Relaxed crystal structures

HfMo2Mn (Fm-3m), relaxed in r2SCAN:
{"group": "Fm-3m", "cell": {"a": 6.361}, "sites": [["Hf", "4a", 0, 0, 0], ["Mo", "8c", 0.25, 0.25, 0.25], ["Mn", "4b", 0.5, 0.5, 0.5]]}

HfMo2Mn (P3m1), relaxed in r2SCAN:
{"group": "P3m1", "cell": {"a": 5.235, "c": 8.465}, "sites": [["Mo", "1b", "1/3", "2/3", 0.075], ["Hf", "1b", "1/3", "2/3", 0.4462], ["Hf", "1c", "2/3", "1/3", 0.5816], ["Hf", "1c", "2/3", "1/3", 0.9638], ["Mo", "1a", 0, 0, 0.0333], ["Mo", "1a", 0, 0, 0.5072], ["Mn", "3d", 0.8273, 0.1727, 0.2675], ["Mo", "3d", 0.1699, 0.8301, 0.7721]]}

HfMo2Mn (Cm), relaxed in r2SCAN:
{"group": "Cm", "cell": {"a": 8.939, "b": 5.092, "c": 14.823, "beta": 102.06}, "sites": [["Mn", "2a", 0.5, 0, 0], ["Mn", "4b", 0.2527, 0.248, 0.0002], ["Mo", "2a", 0.0327, 0, 0.0918], ["Mo", "2a", 0.0894, 0, 0.262], ["Hf", "2a", 0.397, 0, 0.1753], ["Hf", "2a", 0.7277, 0, 0.1769], ["Mn", "2a", 0.6216, 0, 0.354], ["Mo", "4b", 0.3695, 0.2518, 0.3541], ["Hf", "2a", 0.158, 0, 0.4683], ["Mo", "2a", 0.505, 0, 0.5065], ["Hf", "2a", 0.8506, 0, 0.5436], ["Mn", "2a", 0.3871, 0, 0.6585], ["Mo", "4b", 0.6399, 0.2524, 0.6592], ["Mo", "2a", 0.9163, 0, 0.7482], ["Hf", "2a", 0.6089, 0, 0.833], ["Mo", "2a", 0.2779, 0, 0.8285], ["Mo", "2a", 0.9726, 0, 0.9145]]}

HfMo2Mn (P3m1), relaxed in r2SCAN:
{"group": "P3m1", "cell": {"a": 5.189, "c": 8.717}, "sites": [["Mn", "1b", "1/3", "2/3", 0.063], ["Hf", "1b", "1/3", "2/3", 0.437], ["Hf", "1c", "2/3", "1/3", 0.5618], ["Hf", "1c", "2/3", "1/3", 0.9428], ["Mn", "1a", 0, 0, 0.0015], ["Mn", "1a", 0, 0, 0.4982], ["Mo", "3d", 0.8304, 0.1696, 0.249], ["Mo", "3d", 0.1694, 0.8306, 0.752]]}

Hf4Mo5Mn3 (P-6m2), relaxed in r2SCAN:
{"group": "P-6m2", "cell": {"a": 5.284, "c": 8.563}, "sites": [["Hf", "2g", 0, 0, 0.1859], ["Hf", "2h", "1/3", "2/3", 0.311], ["Mo", "2i", "2/3", "1/3", 0.2619], ["Mo", "3j", 0.4969, 0.5031, 0], ["Mn", "3k", 0.8381, 0.1619, 0.5]]}

HfMo2Mn (P1), relaxed in r2SCAN:
{"group": "P1", "cell": {"a": 5.305, "b": 5.322, "c": 38.724, "alpha": 89.75, "beta": 89.32, "gamma": 89.78}, "sites": [["Hf", "1a", 0, 0, 0], ["Hf", "1a", 0.0034, 0.5036, 0.952], ["Hf", "1a", 0.0165, 0.0085, 0.8041], ["Hf", "1a", 0.0208, 0.5099, 0.7551], ["Hf", "1a", 0.0335, 0.0147, 0.6081], ["Hf", "1a", 0.0379, 0.5162, 0.5591], ["Hf", "1a", 0.051, 0.0209, 0.4121], ["Hf", "1a", 0.0548, 0.5225, 0.363], ["Hf", "1a", 0.5082, 0.5057, 0.9022], ["Hf", "1a", 0.5124, 0.0071, 0.853], ["Hf", "1a", 0.5251, 0.5115, 0.7061], ["Hf", "1a", 0.5293, 0.013, 0.6571], ["Hf", "1a", 0.5423, 0.5177, 0.51], ["Hf", "1a", 0.5467, 0.0193, 0.4611], ["Hf", "1a", 0.5587, 0.524, 0.3139], ["Hf", "1a", 0.576, 0.0265, 0.2646], ["Mo", "1a", 0.0103, 0.2566, 0.8777], ["Mo", "1a", 0.0102, 0.7558, 0.8777], ["Mo", "1a", 0.0272, 0.2623, 0.6816], ["Mo", "1a", 0.0272, 0.7622, 0.6816], ["Mo", "1a", 0.0443, 0.2685, 0.4856], ["Mo", "1a", 0.0445, 0.7685, 0.4856], ["Mo", "1a", 0.0593, 0.2827, 0.2908], ["Mo", "1a", 0.0617, 0.7667, 0.2904], ["Mo", "1a", 0.2425, 0.495, 0.0264], ["Mo", "1a", 0.2544, 0.0049, 0.9265], ["Mo", "1a", 0.2643, 0.5077, 0.8286], ["Mo", "1a", 0.2728, 0.0107, 0.7306], ["Mo", "1a", 0.2814, 0.5139, 0.6326], ["Mo", "1a", 0.2902, 0.0169, 0.5346], ["Mo", "1a", 0.2984, 0.52, 0.4366], ["Mo", "1a", 0.3091, 0.0223, 0.3386], ["Mo", "1a", 0.5013, 0.7493, 0.9749], ["Mo", "1a", 0.5019, 0.2576, 0.9748], ["Mo", "1a", 0.5187, 0.2593, 0.7795], ["Mo", "1a", 0.5186, 0.7593, 0.7795], ["Mo", "1a", 0.5357, 0.2654, 0.5836], ["Mo", "1a", 0.5357, 0.7654, 0.5836], ["Mo", "1a", 0.5528, 0.2722, 0.3875], ["Mo", "1a", 0.5528, 0.7709, 0.3875], ["Mo", "1a", 0.7525, 0.4957, 0.0265], ["Mo", "1a", 0.7571, 0.0047, 0.9265], ["Mo", "1a", 0.7647, 0.5077, 0.8286], ["Mo", "1a", 0.773, 0.0107, 0.7306], ["Mo", "1a", 0.7815, 0.5138, 0.6326], ["Mo", "1a", 0.7901, 0.017, 0.5346], ["Mo", "1a", 0.7981, 0.5201, 0.4366], ["Mo", "1a", 0.8064, 0.0235, 0.3388], ["Mn", "1a", 0.1137, 0.0322, 0.2332], ["Mn", "1a", 0.2294, 0.5039, 0.1342], ["Mn", "1a", 0.2341, 0.0025, 0.1345], ["Mn", "1a", 0.3083, 0.5228, 0.2405], ["Mn", "1a", 0.4858, 0.7594, 0.1885], ["Mn", "1a", 0.4887, 0.7551, 0.0853], ["Mn", "1a", 0.4934, 0.2837, 0.086], ["Mn", "1a", 0.4936, 0.2424, 0.1887], ["Mn", "1a", 0.498, 0.9977, 0.034], ["Mn", "1a", 0.7361, 0.5103, 0.1353], ["Mn", "1a", 0.7376, 0.0081, 0.1341], ["Mn", "1a", 0.7953, 0.5227, 0.2404], ["Mn", "1a", 0.9822, 0.7331, 0.1851], ["Mn", "1a", 0.9837, 0.2503, 0.1837], ["Mn", "1a", 0.9899, 0.7497, 0.0784], ["Mn", "1a", 0.9964, 0.2225, 0.0771]]}

HfMo2Mn (P1), relaxed in r2SCAN:
{"group": "P1", "cell": {"a": 5.296, "b": 5.302, "c": 51.294, "alpha": 89.55, "beta": 89.83, "gamma": 60.07}, "sites": [["Hf", "1a", 0, 0, 0], ["Hf", "1a", 0.0002, 0.9951, 0.0642], ["Hf", "1a", 0.3294, 0.362, 0.6364], ["Hf", "1a", 0.3287, 0.3673, 0.5723], ["Hf", "1a", 0.3323, 0.3417, 0.893], ["Hf", "1a", 0.3315, 0.3468, 0.8289], ["Hf", "1a", 0.3334, 0.3271, 0.0856], ["Hf", "1a", 0.3355, 0.322, 0.1493], ["Hf", "1a", 0.6595, 0.7092, 0.465], ["Hf", "1a", 0.6607, 0.652, 0.1707], ["Hf", "1a", 0.663, 0.6937, 0.6578], ["Hf", "1a", 0.6636, 0.6886, 0.722], ["Hf", "1a", 0.6665, 0.6683, 0.9786], ["Hf", "1a", 0.6658, 0.6734, 0.9145], ["Hf", "1a", 0.9934, 0.041, 0.4866], ["Hf", "1a", 0.995, 0.0357, 0.5509], ["Hf", "1a", 0.9972, 0.0203, 0.7434], ["Hf", "1a", 0.998, 0.0151, 0.8075], ["Mo", "1a", 0.0052, 0.9887, 0.1597], ["Mo", "1a", 0.1569, 0.7132, 0.4337], ["Mo", "1a", 0.158, 0.2113, 0.4337], ["Mo", "1a", 0.1633, 0.1912, 0.6899], ["Mo", "1a", 0.1633, 0.6912, 0.6899], ["Mo", "1a", 0.1661, 0.1709, 0.9465], ["Mo", "1a", 0.1661, 0.6709, 0.9465], ["Mo", "1a", 0.3274, 0.375, 0.4763], ["Mo", "1a", 0.329, 0.8646, 0.6043], ["Mo", "1a", 0.3304, 0.3545, 0.7327], ["Mo", "1a", 0.3319, 0.8443, 0.861], ["Mo", "1a", 0.3331, 0.3342, 0.9893], ["Mo", "1a", 0.3345, 0.8236, 0.1178], ["Mo", "1a", 0.4944, 0.038, 0.5188], ["Mo", "1a", 0.4945, 0.5386, 0.5188], ["Mo", "1a", 0.4976, 0.0177, 0.7754], ["Mo", "1a", 0.4976, 0.5177, 0.7754], ["Mo", "1a", 0.5002, 0.4976, 0.0321], ["Mo", "1a", 0.5003, 0.9974, 0.0321], ["Mo", "1a", 0.658, 0.2114, 0.4332], ["Mo", "1a", 0.6618, 0.7014, 0.5616], ["Mo", "1a", 0.6633, 0.1912, 0.6899], ["Mo", "1a", 0.6647, 0.681, 0.8182], ["Mo", "1a", 0.6661, 0.1708, 0.9465], ["Mo", "1a", 0.6667, 0.6609, 0.0749], ["Mo", "1a", 0.8291, 0.3646, 0.6044], ["Mo", "1a", 0.8291, 0.8646, 0.6044], ["Mo", "1a", 0.8319, 0.3442, 0.861], ["Mo", "1a", 0.8319, 0.8442, 0.861], ["Mo", "1a", 0.8327, 0.3251, 0.1176], ["Mo", "1a", 0.8331, 0.8235, 0.1175], ["Mo", "1a", 0.9941, 0.5386, 0.5188], ["Mo", "1a", 0.9962, 0.0278, 0.6471], ["Mo", "1a", 0.9976, 0.5177, 0.7754], ["Mo", "1a", 0.9991, 0.0075, 0.9038], ["Mo", "1a", 1, 0.4977, 0.0321], ["Mn", "1a", 0.0036, 0.0083, 0.249], ["Mn", "1a", 0.0126, 0.04, 0.3933], ["Mn", "1a", 0.1657, 0.1622, 0.2011], ["Mn", "1a", 0.1657, 0.6465, 0.2003], ["Mn", "1a", 0.2958, 0.854, 0.3541], ["Mn", "1a", 0.3022, 0.3765, 0.384], ["Mn", "1a", 0.3186, 0.3717, 0.3262], ["Mn", "1a", 0.3915, 0.342, 0.2397], ["Mn", "1a", 0.4509, 0.5506, 0.2798], ["Mn", "1a", 0.4774, 0.0191, 0.2787], ["Mn", "1a", 0.6597, 0.715, 0.4044], ["Mn", "1a", 0.6765, 0.1356, 0.2007], ["Mn", "1a", 0.6769, 0.6642, 0.2309], ["Mn", "1a", 0.7174, 0.6877, 0.3171], ["Mn", "1a", 0.7578, 0.9168, 0.3561], ["Mn", "1a", 0.7979, 0.382, 0.3566], ["Mn", "1a", 0.9834, 0.0295, 0.3073], ["Mn", "1a", 0.9829, 0.4905, 0.2771]]}

HfMo2Mn (C2), relaxed in r2SCAN:
{"group": "C2", "cell": {"a": 9.179, "b": 5.325, "c": 55.682, "beta": 90.36}, "sites": [["Hf", "4c", 0.0029, 0.0001, 0.0756], ["Hf", "4c", 0.0103, 0, 0.2525], ["Hf", "4c", 0.0125, 0.9991, 0.3116], ["Hf", "4c", 0.149, 0.497, 0.6096], ["Hf", "4c", 0.1529, 0.4993, 0.6684], ["Hf", "4c", 0.1605, 0.5002, 0.8456], ["Hf", "4c", 0.1628, 0.5001, 0.9049], ["Hf", "4c", 0.167, 0.5, 0.9992], ["Hf", "4c", 0.1737, 0.5002, 0.174], ["Hf", "4c", 0.1762, 0.5001, 0.2329], ["Mo", "4c", 0.0007, 0.5, 0.0461], ["Mo", "4c", 0.0008, 1, 0.0223], ["Mo", "4c", 0.0066, 0.0001, 0.1641], ["Mo", "4c", 0.0115, 0.4995, 0.282], ["Mo", "4c", 0.0751, 0.2502, 0.7965], ["Mo", "4c", 0.0751, 0.7502, 0.7966], ["Mo", "4c", 0.0884, 0.2502, 0.1249], ["Mo", "4c", 0.0884, 0.7501, 0.1249], ["Mo", "4c", 0.0969, 0.2471, 0.3599], ["Mo", "4c", 0.0969, 0.7528, 0.3611], ["Mo", "4c", 0.1504, 0.0001, 0.6389], ["Mo", "4c", 0.1566, 0.5002, 0.7572], ["Mo", "4c", 0.1617, 0.0002, 0.8751], ["Mo", "4c", 0.1701, 0.5001, 0.0857], ["Mo", "4c", 0.175, 0.0001, 0.2035], ["Mo", "4c", 0.1801, 0.5001, 0.321], ["Mo", "4c", 0.2385, 0.2495, 0.7179], ["Mo", "4c", 0.2383, 0.7493, 0.718], ["Mo", "4c", 0.2477, 0.2516, 0.9539], ["Mo", "4c", 0.2477, 0.7484, 0.9539], ["Mn", "4c", 0.0028, 0.3544, 0.4396], ["Mn", "4c", 0.0064, 0.8191, 0.5609], ["Mn", "4c", 0.0192, 0.0198, 0.4013], ["Mn", "4c", 0.0838, 0.1015, 0.4794], ["Mn", "4c", 0.0885, 0.6105, 0.4799], ["Mn", "4c", 0.1607, 0.3557, 0.519], ["Mn", "4c", 0.1662, 0.8495, 0.5206], ["Mn", "4c", 0.1754, 0.4817, 0.4018], ["Mn", "4c", 0.2386, 0.1324, 0.5598], ["Mn", "4c", 0.2397, 0.1154, 0.4389]]}

HfMo2Mn (P1), relaxed in r2SCAN:
{"group": "P1", "cell": {"a": 5.329, "b": 5.267, "c": 49.109, "alpha": 91.34, "beta": 91.57, "gamma": 89.05}, "sites": [["Mn", "1a", 0.255, 0.495, 0.0004], ["Mn", "1a", 0.735, 0.4994, 0.9998], ["Hf", "1a", 0.4944, 0.0002, 0.0188], ["Mo", "1a", 0.0035, 0.2644, 0.0397], ["Mo", "1a", 0.0032, 0.7481, 0.0396], ["Hf", "1a", 0.5088, 0.51, 0.058], ["Mo", "1a", 0.2647, 0.0142, 0.0776], ["Mo", "1a", 0.7617, 0.014, 0.0775], ["Hf", "1a", 0.0183, 0.5182, 0.0969], ["Mo", "1a", 0.5232, 0.2726, 0.1162], ["Mo", "1a", 0.523, 0.7716, 0.1162], ["Hf", "1a", 0.028, 0.0263, 0.1357], ["Mo", "1a", 0.2832, 0.5304, 0.1551], ["Mo", "1a", 0.7827, 0.5304, 0.1551], ["Hf", "1a", 0.5377, 0.0345, 0.1745], ["Mo", "1a", 0.0424, 0.2885, 0.1938], ["Mo", "1a", 0.0424, 0.7886, 0.1938], ["Hf", "1a", 0.5472, 0.5427, 0.2132], ["Mo", "1a", 0.302, 0.0469, 0.2326], ["Mo", "1a", 0.802, 0.0468, 0.2326], ["Hf", "1a", 0.0568, 0.551, 0.2519], ["Mo", "1a", 0.5616, 0.3052, 0.2714], ["Mo", "1a", 0.5616, 0.8051, 0.2714], ["Hf", "1a", 0.0664, 0.0593, 0.2908], ["Mo", "1a", 0.3211, 0.5634, 0.3101], ["Mo", "1a", 0.8212, 0.5633, 0.3101], ["Hf", "1a", 0.5759, 0.0675, 0.3295], ["Mo", "1a", 0.0807, 0.3217, 0.3489], ["Mo", "1a", 0.0808, 0.8217, 0.3489], ["Hf", "1a", 0.5856, 0.5759, 0.3683], ["Mo", "1a", 0.3404, 0.08, 0.3877], ["Mo", "1a", 0.8403, 0.08, 0.3877], ["Hf", "1a", 0.0951, 0.5841, 0.4071], ["Mo", "1a", 0.5999, 0.3383, 0.4264], ["Mo", "1a", 0.6, 0.8382, 0.4264], ["Hf", "1a", 0.1048, 0.0924, 0.4459], ["Mo", "1a", 0.3596, 0.5965, 0.4652], ["Mo", "1a", 0.8595, 0.5966, 0.4652], ["Hf", "1a", 0.6144, 0.1006, 0.4846], ["Mo", "1a", 0.1192, 0.3549, 0.504], ["Mo", "1a", 0.1191, 0.8547, 0.504], ["Hf", "1a", 0.624, 0.6089, 0.5234], ["Mo", "1a", 0.3787, 0.113, 0.5428], ["Mo", "1a", 0.8788, 0.1131, 0.5428], ["Hf", "1a", 0.1336, 0.6172, 0.5622], ["Mo", "1a", 0.6385, 0.3713, 0.5815], ["Mo", "1a", 0.6384, 0.8713, 0.5815], ["Hf", "1a", 0.1433, 0.1255, 0.6009], ["Mo", "1a", 0.3979, 0.6295, 0.6203], ["Mo", "1a", 0.8982, 0.6296, 0.6203], ["Hf", "1a", 0.653, 0.1337, 0.6396], ["Mo", "1a", 0.1584, 0.3882, 0.6592], ["Mo", "1a", 0.1573, 0.8874, 0.6592], ["Hf", "1a", 0.6626, 0.642, 0.6785], ["Mo", "1a", 0.4161, 0.1462, 0.6978], ["Mo", "1a", 0.9192, 0.1459, 0.6978], ["Hf", "1a", 0.1721, 0.6502, 0.7177], ["Mo", "1a", 0.6797, 0.4071, 0.7359], ["Mo", "1a", 0.6745, 0.9021, 0.736], ["Hf", "1a", 0.182, 0.1592, 0.7569], ["Mo", "1a", 0.4282, 0.6636, 0.7763], ["Mo", "1a", 0.9444, 0.6623, 0.7764], ["Mn", "1a", 0.6914, 0.168, 0.7837], ["Mn", "1a", 0.5616, 0.9198, 0.8232], ["Mn", "1a", 0.0669, 0.9273, 0.8198], ["Mn", "1a", 0.7848, 0.4576, 0.8239], ["Mn", "1a", 0.2851, 0.4122, 0.8184], ["Mn", "1a", 0.3409, 0.7209, 0.8658], ["Mn", "1a", 0.8461, 0.7363, 0.8681], ["Mn", "1a", 0.5781, 0.2297, 0.8664], ["Mn", "1a", 0.0829, 0.2302, 0.8661], ["Mn", "1a", 0.544, 0.9508, 0.9108], ["Mn", "1a", 0.0507, 0.9533, 0.9117], ["Mn", "1a", 0.7945, 0.4431, 0.9102], ["Mn", "1a", 0.299, 0.4543, 0.9115], ["Mn", "1a", 0.3428, 0.7599, 0.9581], ["Mn", "1a", 0.8289, 0.7364, 0.9539], ["Mn", "1a", 0.5816, 0.2374, 0.9579], ["Mn", "1a", 0.0849, 0.275, 0.9552], ["Mn", "1a", -0.0173, -0.0024, 0.9929]]}

HfMo2Mn (P4mm), relaxed in r2SCAN:
{"group": "P4mm", "cell": {"a": 3.167, "c": 13.337}, "sites": [["Hf", "1a", 0, 0, 0], ["Mn", "1b", 0.5, 0.5, 0.1312], ["Hf", "1a", 0, 0, 0.269], ["Mn", "1b", 0.5, 0.5, 0.4083], ["Mo", "1a", 0, 0, 0.5202], ["Mo", "1b", 0.5, 0.5, 0.6317], ["Mo", "1a", 0, 0, 0.7548], ["Mo", "1b", 0.5, 0.5, 0.8661]]}

HfMo2Mn (P4/nmm), relaxed in r2SCAN:
{"group": "P4/nmm", "origin": 2, "cell": {"a": 3.201, "c": 130.864}, "sites": [["Mo", "2c", 0.25, 0.25, 0.0063], ["Mo", "2c", 0.75, 0.75, 0.0174], ["Hf", "2c", 0.25, 0.25, 0.0311], ["Mo", "2c", 0.75, 0.75, 0.0449], ["Mo", "2c", 0.25, 0.25, 0.0557], ["Hf", "2c", 0.75, 0.75, 0.0696], ["Mo", "2c", 0.25, 0.25, 0.0834], ["Mo", "2c", 0.75, 0.75, 0.0942], ["Hf", "2c", 0.25, 0.25, 0.108], ["Mo", "2c", 0.75, 0.75, 0.1218], ["Mo", "2c", 0.25, 0.25, 0.1327], ["Hf", "2c", 0.75, 0.75, 0.1465], ["Mo", "2c", 0.25, 0.25, 0.1603], ["Mo", "2c", 0.75, 0.75, 0.1712], ["Hf", "2c", 0.25, 0.25, 0.185], ["Mo", "2c", 0.75, 0.75, 0.1988], ["Mo", "2c", 0.25, 0.25, 0.2097], ["Hf", "2c", 0.75, 0.75, 0.2235], ["Mo", "2c", 0.25, 0.25, 0.2373], ["Mo", "2c", 0.75, 0.75, 0.2481], ["Hf", "2c", 0.25, 0.25, 0.2619], ["Mo", "2c", 0.75, 0.75, 0.2757], ["Mo", "2c", 0.25, 0.25, 0.2866], ["Hf", "2c", 0.75, 0.75, 0.3004], ["Mo", "2c", 0.25, 0.25, 0.3142], ["Mo", "2c", 0.75, 0.75, 0.3251], ["Hf", "2c", 0.25, 0.25, 0.3388], ["Mo", "2c", 0.75, 0.75, 0.3527], ["Mo", "2c", 0.25, 0.25, 0.3636], ["Hf", "2c", 0.75, 0.75, 0.3773], ["Mn", "2c", 0.25, 0.25, 0.3908], ["Mn", "2c", 0.75, 0.75, 0.4021], ["Mn", "2c", 0.25, 0.25, 0.4136], ["Mn", "2c", 0.75, 0.75, 0.4251], ["Mn", "2c", 0.25, 0.25, 0.4368], ["Mn", "2c", 0.75, 0.75, 0.4483], ["Mn", "2c", 0.25, 0.25, 0.4597], ["Mn", "2c", 0.75, 0.75, 0.4712], ["Mn", "2c", 0.25, 0.25, 0.4827], ["Mn", "2c", 0.75, 0.75, 0.4942]]}

HfMo2Mn (P4/nmm), relaxed in r2SCAN:
{"group": "P4/nmm", "origin": 2, "cell": {"a": 3.185, "c": 13.064}, "sites": [["Mo", "2c", 0.25, 0.25, 0.0633], ["Mo", "2c", 0.75, 0.75, 0.1761], ["Hf", "2c", 0.25, 0.25, 0.3116], ["Mn", "2c", 0.75, 0.75, 0.4442]]}

HfMo2Mn (R-3m), relaxed in r2SCAN:
{"group": "R-3m", "cell": {"a": 5.228, "c": 50.613}, "sites": [["Hf", "6c", 0, 0, 0.0993], ["Hf", "6c", 0, 0, 0.2573], ["Hf", "6c", 0, 0, 0.3224], ["Mo", "3a", 0, 0, 0], ["Mo", "3b", 0, 0, 0.5], ["Mo", "6c", 0, 0, 0.1572], ["Mo", "6c", 0, 0, 0.4213], ["Mo", "18h", 0.1664, 0.8336, 0.044], ["Mn", "18h", 0.1591, 0.8409, 0.2048]]}
